Relaxed point defects in InAl3P4 (P-43m)

Each is one defect in a periodic cell, named by the atoms that it adds and removes. Nearby atoms may have rearranged, and its site needn't be the most stable one. Unless it was free, the lattice is the bulk crystal's, which may come from another functional.

Ag in place of one Al atom (AgAl17In6P24, charge -2), relaxed in r2SCAN:
48
Lattice="-5.5804 -5.5804 5.5804 -5.5804 5.5804 5.5804 -5.5804 0 -11.1607" pbc="T T T"
P -7.04 -1.444 -9.697
Al -8.389 -0.014 -8.318
P -9.721 -1.488 -7.007
P -7.109 1.4 -6.998
Al -8.361 -2.845 -5.564
In -5.626 0.001 -5.6
Al -8.381 2.735 -5.595
P -9.635 -4.181 -4.162
P -7.037 -1.466 -4.107
P -9.72 1.447 -4.106
Ag -11.165 -2.794 -2.794
Al -5.595 -2.787 -2.78
Al -8.367 0.001 -2.752
Al -2.793 0.009 -2.789
Al -11.165 2.781 -2.79
P -7.037 -4.133 -1.451
P -4.128 -1.451 -1.452
P -12.605 1.446 -1.473
P -7.015 1.486 -1.455
P -9.703 4.133 -1.467
P -9.624 -1.412 -1.409
Al -8.365 -2.752 -0.001
In -16.696 0.002 0.015
In -11.13 -0.022 -0.028
In -5.589 0.005 0.007
Al -8.379 2.806 -0.007
P -9.697 -4.135 1.439
P -12.602 -1.486 1.427
P -7.028 -1.447 1.489
P -4.126 1.447 1.454
P -9.714 1.48 1.462
P -7.035 4.133 1.452
Al -13.935 -0.012 2.738
Al -11.15 -2.789 2.758
Al -5.596 -2.789 2.824
Al -8.372 0.03 2.791
Al -5.572 2.793 2.78
P -7.049 -4.134 4.143
P -9.715 -1.449 4.092
P -7.031 1.48 4.119
P -4.125 4.109 4.106
Al -8.379 -2.752 5.583
In -11.153 0.005 5.571
In -5.611 -0.021 5.606
Al -8.366 2.804 5.591
P -7.118 -1.408 6.988
P -9.731 1.484 7.039
Al -8.377 0 8.333

Ag in place of one Al atom (AgAl17In6P24, atomic moments summing to 1.1 μB), relaxed in r2SCAN:
48
Lattice="-5.5804 -5.5804 5.5804 -5.5804 5.5804 5.5804 -5.5804 0 -11.1607" pbc="T T T"
P -7.055 -1.438 -9.682
P -9.724 -1.484 -7.007
P -7.172 1.435 -7.008
Al -8.312 -2.789 -5.595
In -5.562 0.045 -5.64
Al -8.432 2.791 -5.564
In -11.178 -5.532 -5.524
In -11.178 -0.047 -5.535
P -6.994 -1.431 -4.154
P -9.572 -4.143 -4.148
P -9.73 1.441 -4.106
Ag -11.164 -2.818 -2.792
Al -8.322 0.021 -2.814
Al -2.791 0 -2.789
Al -11.163 2.798 -2.791
P -6.996 -4.131 -1.458
P -4.119 -1.461 -1.462
P -12.597 1.443 -1.475
P -7.02 1.476 -1.466
P -9.687 4.138 -1.482
P -9.574 -1.441 -1.449
In -11.145 -0.046 -0.051
Al -8.314 -2.803 0.007
In -5.593 -0.009 -0.015
Al -8.371 2.799 -0.013
P -9.687 -4.123 1.437
P -12.599 -1.482 1.425
P -9.698 1.44 1.429
P -7.027 -1.447 1.471
P -4.169 1.449 1.46
P -7.042 4.122 1.461
Al -11.145 -2.795 2.768
Al -5.602 -2.793 2.813
Al -13.885 -0.015 2.781
Al -8.372 0.004 2.791
Al -2.856 -0.014 2.799
Al -11.144 2.789 2.769
Al -5.603 2.789 2.813
P -7.058 -4.121 4.146
P -9.716 -1.451 4.108
P -7.047 1.441 4.154
P -4.169 4.148 4.153
Al -8.429 -2.801 5.577
In -11.149 -0.009 5.591
Al -8.374 2.799 5.597
P -7.17 -1.437 7.03
P -9.727 1.477 7.049
Al -8.423 0.022 8.392

Ag in place of one Al atom (AgAl17In6P24, charge +2, atomic moments summing to 1.1 μB), relaxed in r2SCAN:
48
Lattice="-5.5804 -5.5804 5.5804 -5.5804 5.5804 5.5804 -5.5804 0 -11.1607" pbc="T T T"
P -7.048 -1.427 -9.678
P -9.704 -1.462 -7.018
P -7.179 1.492 -6.987
Al -8.28 -2.755 -5.636
In -5.529 0.069 -5.634
In -11.173 -0.061 -5.547
Al -8.463 2.829 -5.524
P -9.576 -4.083 -4.167
P -6.985 -1.424 -4.168
P -9.744 1.422 -4.099
Ag -11.166 -2.807 -2.786
Al -8.324 -0.001 -2.831
Al -2.79 -0.016 -2.792
Al -11.163 2.805 -2.79
Al -5.587 2.784 -2.81
P -6.983 -4.113 -1.454
P -4.111 -1.466 -1.457
P -12.582 1.424 -1.48
P -7.039 1.463 -1.469
P -9.694 4.15 -1.484
P -9.567 -1.5 -1.428
In -11.147 -0.056 -0.035
In -5.599 -0.027 -0.031
Al -8.37 2.801 -0.019
Al -8.283 -2.834 0.056
P -12.619 -1.458 1.439
P -9.682 1.431 1.421
P -9.69 -4.117 1.463
P -7.011 -1.447 1.482
P -4.181 1.468 1.454
P -7.045 4.116 1.458
Al -5.577 -2.797 2.807
Al -13.893 0.011 2.814
Al -8.372 -0.012 2.79
Al -2.851 0.01 2.764
Al -11.128 2.788 2.757
Al -5.623 2.786 2.826
P -7.055 -4.116 4.118
P -9.731 -1.451 4.095
P -7.063 1.427 4.166
P -4.181 4.153 4.167
Al -8.459 -2.833 5.521
In -5.63 -5.512 5.626
In -11.143 -0.023 5.603
Al -8.373 2.795 5.604
P -7.179 -1.499 7.009
P -9.706 1.459 7.052
Al -8.42 -0.003 8.412

Ag in place of one Al atom (AgAl17In6P24, charge +4), relaxed in r2SCAN:
48
Lattice="-5.5804 -5.5804 5.5804 -5.5804 5.5804 5.5804 -5.5804 0 -11.1607" pbc="T T T"
P -7.056 -1.441 -9.68
P -7.213 1.478 -7.052
P -9.729 -1.48 -6.992
In -5.499 0.09 -5.674
Al -8.278 -2.737 -5.618
In -11.235 -5.487 -5.491
In -11.175 -0.073 -5.519
Al -8.466 2.839 -5.541
P -6.971 -1.394 -4.188
P -9.543 -4.078 -4.086
P -9.745 1.438 -4.108
Al -8.283 0.043 -2.864
Ag -11.169 -2.791 -2.778
Al -2.786 -0.009 -2.796
Al -11.167 2.805 -2.787
P -6.963 -4.112 -1.471
P -9.522 -1.501 -1.502
P -4.101 -1.465 -1.472
P -12.59 1.435 -1.469
P -7.023 1.491 -1.47
P -9.685 4.137 -1.484
In -11.147 -0.073 -0.067
In -5.608 -0.048 -0.058
Al -8.261 -2.848 0.044
Al -8.363 2.797 -0.01
P -9.681 -4.108 1.444
P -12.596 -1.475 1.412
P -9.669 1.415 1.407
P -7.014 -1.441 1.474
P -4.198 1.466 1.474
P -7.049 4.116 1.472
Al -2.89 -0.051 2.748
Al -11.121 2.789 2.723
Al -11.146 -2.796 2.761
Al -5.599 -2.796 2.815
Al -13.85 -0.047 2.83
Al -8.372 -0.025 2.792
Al -5.634 2.787 2.855
P -7.063 -4.107 4.136
P -9.729 -1.447 4.103
P -7.074 1.411 4.178
P -4.198 4.177 4.19
Al -8.479 -2.845 5.534
In -11.134 -0.043 5.625
Al -8.38 2.788 5.595
P -7.219 -1.495 7.074
P -9.722 1.485 7.056
Al -8.462 0.032 8.443

Ag in place of one Al atom (AgAl17In6P24, charge -1, atomic moments summing to 0.6 μB), relaxed in r2SCAN:
48
Lattice="-5.5804 -5.5804 5.5804 -5.5804 5.5804 5.5804 -5.5804 0 -11.1607" pbc="T T T"
P -7.033 -1.424 -9.69
Al -8.39 0.028 -8.349
P -9.692 -1.464 -7.022
P -7.14 1.463 -6.966
In -11.14 -5.54 -5.561
Al -8.312 -2.814 -5.614
In -5.601 0.039 -5.606
Al -8.431 2.768 -5.546
P -9.605 -4.117 -4.194
P -7.014 -1.457 -4.133
P -9.739 1.419 -4.093
Ag -11.163 -2.799 -2.791
Al -8.365 -0.029 -2.773
Al -2.792 -0.004 -2.789
Al -11.163 2.79 -2.79
Al -5.598 2.789 -2.82
P -12.585 1.421 -1.487
P -7.036 1.462 -1.461
P -9.708 4.154 -1.473
P -7.019 -4.119 -1.443
P -9.601 -1.472 -1.385
P -4.122 -1.459 -1.448
Al -8.325 -2.782 0.044
In -11.133 -0.049 -0.027
In -5.593 -0.003 0
Al -8.382 2.806 -0.019
P -12.631 -1.461 1.441
P -9.705 1.461 1.444
P -4.147 1.46 1.444
P -7.04 4.126 1.449
P -9.698 -4.129 1.459
P -7.011 -1.449 1.499
Al -5.569 -2.79 2.82
Al -13.934 0.029 2.767
Al -8.372 0.017 2.792
Al -11.155 2.791 2.788
Al -5.592 2.79 2.793
P -7.047 -4.128 4.123
P -9.734 -1.453 4.08
P -7.04 1.461 4.14
P -4.148 4.12 4.131
Al -8.419 -2.783 5.538
In -11.149 -0.003 5.577
In -5.608 -0.05 5.604
Al -8.363 2.805 5.604
P -7.143 -1.471 6.966
P -9.711 1.461 7.046
Al -8.378 -0.029 8.353

Ag in place of one Al atom (AgAl17In6P24, charge +1, atomic moments summing to 0.6 μB), relaxed in r2SCAN:
48
Lattice="-5.5804 -5.5804 5.5804 -5.5804 5.5804 5.5804 -5.5804 0 -11.1607" pbc="T T T"
P -7.043 -1.412 -9.671
P -9.699 -1.459 -7.018
P -7.199 1.505 -6.971
Al -8.264 -2.76 -5.643
In -5.544 0.083 -5.636
In -11.191 -5.495 -5.522
In -11.171 -0.068 -5.532
Al -8.471 2.825 -5.509
P -9.542 -4.076 -4.179
P -6.981 -1.42 -4.165
P -9.748 1.424 -4.088
Ag -11.161 -2.882 -2.787
Al -8.329 -0.001 -2.823
Al -2.789 -0.009 -2.786
Al -11.16 2.815 -2.786
Al -5.585 2.782 -2.802
P -4.111 -1.465 -1.452
P -12.571 1.426 -1.484
P -7.043 1.459 -1.464
P -9.691 4.167 -1.484
P -6.974 -4.116 -1.445
P -9.576 -1.494 -1.432
Al -8.286 -2.824 0.041
In -11.144 -0.063 -0.043
In -5.595 -0.012 -0.017
Al -8.374 2.808 -0.019
P -12.615 -1.456 1.447
P -9.686 1.432 1.423
P -9.685 -4.112 1.459
P -7.014 -1.447 1.481
P -4.185 1.462 1.457
P -7.042 4.122 1.461
Al -5.575 -2.794 2.808
Al -13.88 0.028 2.807
Al -8.371 -0.007 2.796
Al -2.854 0.026 2.78
Al -11.126 2.793 2.766
Al -5.615 2.793 2.825
P -7.053 -4.11 4.128
P -9.724 -1.456 4.107
P -7.051 1.429 4.171
P -4.178 4.158 4.173
Al -8.451 -2.827 5.55
In -11.138 -0.011 5.6
Al -8.364 2.805 5.612
P -7.165 -1.495 7.024
P -9.698 1.459 7.058
Al -8.41 -0.002 8.411

Ag in place of one Al atom (AgAl17In6P24, charge +3, atomic moments summing to 0.5 μB), relaxed in r2SCAN:
48
Lattice="-5.5804 -5.5804 5.5804 -5.5804 5.5804 5.5804 -5.5804 0 -11.1607" pbc="T T T"
P -7.054 -1.432 -9.672
P -9.723 -1.472 -6.998
P -7.21 1.483 -7.03
P -9.767 4.176 -6.972
In -5.508 0.087 -5.662
Al -8.275 -2.74 -5.621
In -11.225 -5.491 -5.495
In -11.17 -0.068 -5.516
Al -8.461 2.84 -5.53
P -6.974 -1.399 -4.179
P -9.537 -4.088 -4.111
P -9.741 1.441 -4.103
Al -8.291 0.042 -2.855
Ag -11.165 -2.822 -2.783
Al -2.786 -0.01 -2.788
Al -11.161 2.813 -2.784
P -6.958 -4.118 -1.46
P -9.539 -1.482 -1.485
P -4.104 -1.466 -1.463
P -12.582 1.442 -1.466
P -7.027 1.483 -1.466
P -9.681 4.148 -1.484
In -11.146 -0.065 -0.06
Al -8.267 -2.842 0.03
In -5.602 -0.032 -0.041
Al -8.364 2.803 -0.011
P -9.674 -4.107 1.445
P -12.592 -1.471 1.427
P -9.672 1.422 1.418
P -7.017 -1.443 1.472
P -4.2 1.461 1.472
P -7.043 4.121 1.471
Al -11.121 2.794 2.743
Al -11.141 -2.801 2.772
Al -5.597 -2.796 2.813
Al -13.847 -0.025 2.827
Al -8.37 -0.023 2.796
Al -2.885 -0.027 2.758
Al -5.626 2.795 2.846
P -7.061 -4.104 4.141
P -9.719 -1.454 4.113
P -7.063 1.418 4.176
Al -8.468 -2.843 5.557
In -11.131 -0.028 5.617
Al -8.373 2.795 5.603
P -7.2 -1.481 7.073
P -9.713 1.481 7.06
Al -8.447 0.038 8.442
